Relaxed structures from a DFT study of Al(CH3)3I adsorbed on Al-terminated Al3Ti(110)

They can include metastable forms and reference structures, such as a clean host or a free molecule. Learned potentials proposed many of the starting structures, and made any amorphous part.

A slab (Al67C3H9ITi18), relaxed in rev-vdW-DF2 with the first 48 atoms held:
98
Lattice="10.842 0 0 -2.7105 12.9145 0 0 0 27.5" pbc="T T F"
Al 1.355 2.152 6
Al 4.066 2.152 6
Al 6.776 2.152 6
Al 9.487 2.152 6
Al -1.355 6.457 6
Al 1.355 6.457 6
Al 4.066 6.457 6
Al 6.776 6.457 6
Al -1.355 10.762 6
Al 1.355 10.762 6
Al 4.066 10.762 6
Al 6.776 10.762 6
Al 0 0 7.355
Ti 2.711 0 7.355
Al 5.421 0 7.355
Ti 8.132 0 7.355
Ti 0 4.305 7.355
Al 2.71 4.305 7.355
Ti 5.421 4.305 7.355
Al 8.132 4.305 7.355
Al 0 8.61 7.355
Ti 2.711 8.61 7.355
Al 5.421 8.61 7.355
Ti 8.131 8.61 7.355
Al 1.355 2.152 8.71
Al 4.066 2.152 8.71
Al 6.776 2.152 8.71
Al 9.487 2.152 8.71
Al -1.355 6.457 8.71
Al 1.355 6.457 8.71
Al 4.066 6.457 8.71
Al 6.776 6.457 8.71
Al -1.355 10.762 8.71
Al 1.355 10.762 8.71
Al 4.066 10.762 8.71
Al 6.776 10.762 8.71
Ti 0 0 10.066
Al 2.711 0 10.066
Ti 5.421 0 10.066
Al 8.132 0 10.066
Al 0 4.305 10.066
Ti 2.71 4.305 10.066
Al 5.421 4.305 10.066
Ti 8.132 4.305 10.066
Ti 0 8.61 10.066
Al 2.711 8.61 10.066
Ti 5.421 8.61 10.066
Al 8.131 8.61 10.066
Al 1.354 2.153 11.41
Al 4.066 2.153 11.409
Al 6.776 2.154 11.408
Al 9.488 2.154 11.41
Al 6.776 6.448 11.393
Al 9.486 6.449 11.392
Al 1.355 6.457 11.41
Al 4.065 6.456 11.411
Al -1.354 10.761 11.405
Al 1.358 10.766 11.408
Al 4.062 10.766 11.409
Al 6.774 10.76 11.396
Ti 2.712 -0.001 12.785
Ti 8.131 0.011 12.786
Ti 0.005 4.309 12.768
Ti 5.415 4.307 12.769
Ti 2.709 8.615 12.775
Ti 8.128 8.61 12.75
Al 8.131 4.342 12.935
Al 0.001 0.009 12.985
Al 5.422 0.008 12.967
Al 2.711 4.304 12.961
Al -0.008 8.623 12.984
Al 5.423 8.615 12.982
Al 6.778 10.763 14.041
Al 1.354 2.164 14.064
Al 4.067 2.16 14.063
Al 6.775 2.173 14.062
Al 9.487 2.176 14.064
Al -1.331 6.458 14.106
Al 1.365 6.455 14.061
Al 4.056 6.457 14.064
Al 6.751 6.456 14.111
Al -1.359 10.761 14.082
Al 1.361 10.769 14.062
Al 4.065 10.765 14.068
H -1.272 9.306 16.144
H 5.878 9.034 16.276
I 8.148 6.163 16.646
H -1.885 10.854 16.821
C -1.54 9.836 17.078
C 5.991 9.188 17.364
H 5.706 10.236 17.572
H -0.619 9.934 17.674
H 5.246 8.546 17.862
Al 7.836 8.821 17.981
C 8.151 8.171 19.812
H 9.155 7.738 19.942
H 7.415 7.415 20.126
H 8.072 9.01 20.525

A slab (Al67C3H9ITi18), relaxed in rev-vdW-DF2 with the first 48 atoms held:
98
Lattice="10.842 0 0 -2.7105 12.9145 0 0 0 27.5" pbc="T T F"
Al 1.355 2.152 6
Al 4.066 2.152 6
Al 6.776 2.152 6
Al 9.487 2.152 6
Al -1.355 6.457 6
Al 1.355 6.457 6
Al 4.066 6.457 6
Al 6.776 6.457 6
Al -1.355 10.762 6
Al 1.355 10.762 6
Al 4.066 10.762 6
Al 6.776 10.762 6
Al 0 0 7.355
Ti 2.711 0 7.355
Al 5.421 0 7.355
Ti 8.132 0 7.355
Ti 0 4.305 7.355
Al 2.71 4.305 7.355
Ti 5.421 4.305 7.355
Al 8.132 4.305 7.355
Al 0 8.61 7.355
Ti 2.711 8.61 7.355
Al 5.421 8.61 7.355
Ti 8.131 8.61 7.355
Al 1.355 2.152 8.71
Al 4.066 2.152 8.71
Al 6.776 2.152 8.71
Al 9.487 2.152 8.71
Al -1.355 6.457 8.71
Al 1.355 6.457 8.71
Al 4.066 6.457 8.71
Al 6.776 6.457 8.71
Al -1.355 10.762 8.71
Al 1.355 10.762 8.71
Al 4.066 10.762 8.71
Al 6.776 10.762 8.71
Ti 0 0 10.066
Al 2.711 0 10.066
Ti 5.421 0 10.066
Al 8.132 0 10.066
Al 0 4.305 10.066
Ti 2.71 4.305 10.066
Al 5.421 4.305 10.066
Ti 8.132 4.305 10.066
Ti 0 8.61 10.066
Al 2.711 8.61 10.066
Ti 5.421 8.61 10.066
Al 8.131 8.61 10.066
Al 1.355 2.154 11.408
Al 4.066 2.154 11.411
Al 6.775 2.153 11.409
Al 9.487 2.153 11.408
Al 1.355 6.448 11.393
Al 4.066 6.448 11.392
Al -1.355 6.457 11.41
Al 6.777 6.456 11.411
Al -1.358 10.766 11.408
Al 1.354 10.761 11.403
Al 4.068 10.76 11.398
Al 6.78 10.765 11.409
Ti 2.713 8.609 12.75
Ti 2.709 0.008 12.787
Ti 8.132 0.001 12.783
Ti -0.006 4.308 12.769
Ti 5.426 4.308 12.768
Ti 8.132 8.615 12.776
Al 2.71 4.341 12.935
Al -0.001 0.008 12.968
Al 5.419 0.009 12.985
Al 8.131 4.305 12.961
Al 0.007 8.622 12.986
Al 5.419 8.616 12.979
Al 4.062 10.762 14.042
Al 1.355 2.171 14.062
Al 4.065 2.174 14.065
Al 6.774 2.165 14.064
Al 9.489 2.162 14.063
Al 1.33 6.457 14.108
Al 4.09 6.456 14.108
Al 6.785 6.457 14.063
Al 9.477 6.455 14.061
Al -1.359 10.77 14.063
Al 1.357 10.762 14.081
Al 6.778 10.764 14.067
H 1.283 9.3 16.132
H 4.959 9.028 16.283
I 2.691 6.154 16.645
H 1.882 10.848 16.823
C 1.537 9.826 17.072
C 4.846 9.175 17.372
H 5.135 10.22 17.587
H 0.609 9.918 17.658
H 5.588 8.527 17.865
Al 2.998 8.812 17.983
C 2.671 8.165 19.813
H 1.666 7.733 19.937
H 3.403 7.407 20.133
H 2.747 9.004 20.526

A slab (Al67C3H9ITi18), relaxed in rev-vdW-DF2 with the first 48 atoms held:
98
Lattice="10.842 0 0 -2.7105 12.9145 0 0 0 27.5" pbc="T T F"
Al 1.355 2.152 6
Al 4.066 2.152 6
Al 6.776 2.152 6
Al 9.487 2.152 6
Al -1.355 6.457 6
Al 1.355 6.457 6
Al 4.066 6.457 6
Al 6.776 6.457 6
Al -1.355 10.762 6
Al 1.355 10.762 6
Al 4.066 10.762 6
Al 6.776 10.762 6
Al 0 0 7.355
Ti 2.711 0 7.355
Al 5.421 0 7.355
Ti 8.132 0 7.355
Ti 0 4.305 7.355
Al 2.71 4.305 7.355
Ti 5.421 4.305 7.355
Al 8.132 4.305 7.355
Al 0 8.61 7.355
Ti 2.711 8.61 7.355
Al 5.421 8.61 7.355
Ti 8.131 8.61 7.355
Al 1.355 2.152 8.71
Al 4.066 2.152 8.71
Al 6.776 2.152 8.71
Al 9.487 2.152 8.71
Al -1.355 6.457 8.71
Al 1.355 6.457 8.71
Al 4.066 6.457 8.71
Al 6.776 6.457 8.71
Al -1.355 10.762 8.71
Al 1.355 10.762 8.71
Al 4.066 10.762 8.71
Al 6.776 10.762 8.71
Ti 0 0 10.066
Al 2.711 0 10.066
Ti 5.421 0 10.066
Al 8.132 0 10.066
Al 0 4.305 10.066
Ti 2.71 4.305 10.066
Al 5.421 4.305 10.066
Ti 8.132 4.305 10.066
Ti 0 8.61 10.066
Al 2.711 8.61 10.066
Ti 5.421 8.61 10.066
Al 8.131 8.61 10.066
Al 4.066 2.147 11.419
Al 1.35 2.152 11.387
Al 6.776 2.154 11.392
Al 9.481 2.155 11.408
Al -1.352 6.46 11.41
Al 1.358 6.46 11.414
Al 4.068 6.457 11.414
Al 6.78 6.456 11.411
Al -1.36 10.763 11.386
Al 1.354 10.764 11.425
Al 4.069 10.764 11.382
Al 6.773 10.761 11.41
Ti -0.019 12.912 12.749
Ti 8.127 0.003 12.77
Ti 0 4.311 12.78
Ti 5.426 4.294 12.788
Ti 2.719 8.623 12.77
Ti 8.134 8.613 12.778
Al 10.831 0.003 12.951
Al 2.715 4.3 13.003
Al 8.136 4.316 12.961
Al 0.01 8.643 12.988
Al 5.427 8.601 12.963
Al 2.69 12.909 12.971
Al 1.343 2.143 14.019
Al 6.791 2.162 14.03
Al -1.372 10.784 14.03
Al 4.082 10.755 14.025
Al 9.488 2.152 14.064
Al -1.352 6.464 14.065
Al 1.363 6.479 14.069
Al 4.066 6.465 14.069
Al 6.776 6.457 14.069
Al 6.775 10.769 14.066
Al 4.068 2.145 14.158
Al 1.345 10.78 14.211
H 4.027 0.791 15.803
H -1.662 12.748 16.405
H 3.389 2.35 16.562
C 4.035 1.464 16.685
I 1.53 10.667 16.945
H 5.06 1.746 16.956
C -1.516 12.876 17.492
H 0.61 0.85 17.79
Al 3.102 0.18 17.957
H -1.973 12.007 17.992
C 3.755 0.134 19.811
H 4.853 0.089 19.87
H 3.438 1.043 20.35
H 0.645 12.187 20.368

A slab (Al67C3H9ITi18), relaxed in rev-vdW-DF2 with the first 48 atoms held:
98
Lattice="10.842 0 0 -2.7105 12.9145 0 0 0 27.5" pbc="T T F"
Al 1.355 2.152 6
Al 4.066 2.152 6
Al 6.776 2.152 6
Al 9.487 2.152 6
Al -1.355 6.457 6
Al 1.355 6.457 6
Al 4.066 6.457 6
Al 6.776 6.457 6
Al -1.355 10.762 6
Al 1.355 10.762 6
Al 4.066 10.762 6
Al 6.776 10.762 6
Al 0 0 7.355
Ti 2.711 0 7.355
Al 5.421 0 7.355
Ti 8.132 0 7.355
Ti 0 4.305 7.355
Al 2.71 4.305 7.355
Ti 5.421 4.305 7.355
Al 8.132 4.305 7.355
Al 0 8.61 7.355
Ti 2.711 8.61 7.355
Al 5.421 8.61 7.355
Ti 8.131 8.61 7.355
Al 1.355 2.152 8.71
Al 4.066 2.152 8.71
Al 6.776 2.152 8.71
Al 9.487 2.152 8.71
Al -1.355 6.457 8.71
Al 1.355 6.457 8.71
Al 4.066 6.457 8.71
Al 6.776 6.457 8.71
Al -1.355 10.762 8.71
Al 1.355 10.762 8.71
Al 4.066 10.762 8.71
Al 6.776 10.762 8.71
Ti 0 0 10.066
Al 2.711 0 10.066
Ti 5.421 0 10.066
Al 8.132 0 10.066
Al 0 4.305 10.066
Ti 2.71 4.305 10.066
Al 5.421 4.305 10.066
Ti 8.132 4.305 10.066
Ti 0 8.61 10.066
Al 2.711 8.61 10.066
Ti 5.421 8.61 10.066
Al 8.131 8.61 10.066
Al 1.349 2.15 11.411
Al 4.06 2.154 11.393
Al 6.772 2.155 11.414
Al 9.486 2.156 11.385
Al -1.356 6.459 11.377
Al 1.35 6.46 11.405
Al 4.058 6.458 11.368
Al -1.351 10.762 11.411
Al 1.361 10.767 11.41
Al 4.07 10.765 11.412
Al 6.779 10.761 11.414
Al 6.775 6.448 11.459
Ti 5.393 4.296 12.744
Ti 2.712 0.004 12.781
Ti 8.136 0.017 12.777
Ti -0.006 4.309 12.769
Ti 2.713 8.618 12.774
Ti 8.144 8.603 12.784
Al 2.693 4.298 12.948
Al 5.428 0.029 12.99
Al 8.105 4.327 12.971
Al 0.01 8.632 12.953
Al 5.435 8.586 13.011
Al -2.706 12.908 12.962
Al 9.498 2.149 14.025
Al 4.05 2.173 14.036
Al 4.04 6.447 13.983
Al -1.327 6.482 14.004
Al 1.351 2.158 14.067
Al 1.357 6.461 14.056
Al -1.356 10.762 14.068
Al 1.361 10.769 14.066
Al 4.075 10.781 14.064
Al 6.779 10.766 14.069
Al 6.766 2.181 14.167
Al 6.791 6.468 14.285
H 6.366 4.895 15.928
C 6.687 5.88 16.309
H 3.737 4.162 16.657
H 5.913 6.531 16.738
H 7.676 5.929 16.774
I 7.003 2.13 17.056
C 4.014 4.388 17.701
Al 5.959 4.475 17.936
H 3.531 5.343 17.969
H 3.566 3.606 18.335
H 8.023 4.921 19.422
C 6.932 4.953 19.564
H 6.668 5.97 19.897
H 6.687 4.264 20.388

A slab (Al67C3H9ITi18), relaxed in rev-vdW-DF2 with the first 48 atoms held:
98
Lattice="10.842 0 0 -2.7105 12.9145 0 0 0 27.5" pbc="T T F"
Al 1.355 2.152 6
Al 4.066 2.152 6
Al 6.776 2.152 6
Al 9.487 2.152 6
Al -1.355 6.457 6
Al 1.355 6.457 6
Al 4.066 6.457 6
Al 6.776 6.457 6
Al -1.355 10.762 6
Al 1.355 10.762 6
Al 4.066 10.762 6
Al 6.776 10.762 6
Al 0 0 7.355
Ti 2.711 0 7.355
Al 5.421 0 7.355
Ti 8.132 0 7.355
Ti 0 4.305 7.355
Al 2.71 4.305 7.355
Ti 5.421 4.305 7.355
Al 8.132 4.305 7.355
Al 0 8.61 7.355
Ti 2.711 8.61 7.355
Al 5.421 8.61 7.355
Ti 8.131 8.61 7.355
Al 1.355 2.152 8.71
Al 4.066 2.152 8.71
Al 6.776 2.152 8.71
Al 9.487 2.152 8.71
Al -1.355 6.457 8.71
Al 1.355 6.457 8.71
Al 4.066 6.457 8.71
Al 6.776 6.457 8.71
Al -1.355 10.762 8.71
Al 1.355 10.762 8.71
Al 4.066 10.762 8.71
Al 6.776 10.762 8.71
Ti 0 0 10.066
Al 2.711 0 10.066
Ti 5.421 0 10.066
Al 8.132 0 10.066
Al 0 4.305 10.066
Ti 2.71 4.305 10.066
Al 5.421 4.305 10.066
Ti 8.132 4.305 10.066
Ti 0 8.61 10.066
Al 2.711 8.61 10.066
Ti 5.421 8.61 10.066
Al 8.131 8.61 10.066
Al 1.356 2.157 11.406
Al 4.067 2.152 11.389
Al 6.774 2.15 11.405
Al 9.486 2.153 11.401
Al 1.352 6.45 11.389
Al 4.065 6.449 11.392
Al -1.355 6.457 11.41
Al 6.773 6.456 11.409
Al -1.358 10.765 11.414
Al 1.355 10.76 11.41
Al 4.066 10.758 11.41
Al 6.779 10.763 11.412
Ti 2.711 0.017 12.788
Ti -0.011 4.302 12.759
Ti 5.423 4.302 12.766
Ti 2.708 8.607 12.758
Ti 8.129 8.611 12.779
Ti 5.421 12.913 12.781
Al 2.704 4.324 12.944
Al 0 0.002 12.986
Al 8.127 4.301 12.958
Al 0.001 8.611 12.984
Al 5.415 8.609 12.982
Al 2.713 12.907 12.966
Al 4.079 2.152 14.024
Al 9.481 2.16 14.048
Al 1.346 2.166 14.104
Al 6.777 2.155 14.057
Al 1.319 6.444 14.093
Al 4.093 6.447 14.103
Al 6.784 6.446 14.061
Al 9.475 6.445 14.06
Al -1.354 10.763 14.071
Al 1.356 10.762 14.066
Al 4.058 10.758 14.068
Al 6.777 10.759 14.068
H 1.728 3.46 15.926
H 5.109 3.725 16.697
I 2.731 6.574 16.651
H 2.035 1.878 16.766
C 1.672 2.912 16.889
H 0.619 2.897 17.208
C 4.837 3.638 17.763
H 5.125 2.622 18.086
Al 2.914 3.953 18.074
H 5.47 4.346 18.321
H 1.2 4.974 19.735
C 2.218 4.561 19.811
H 2.857 5.327 20.277
H 2.167 3.713 20.515
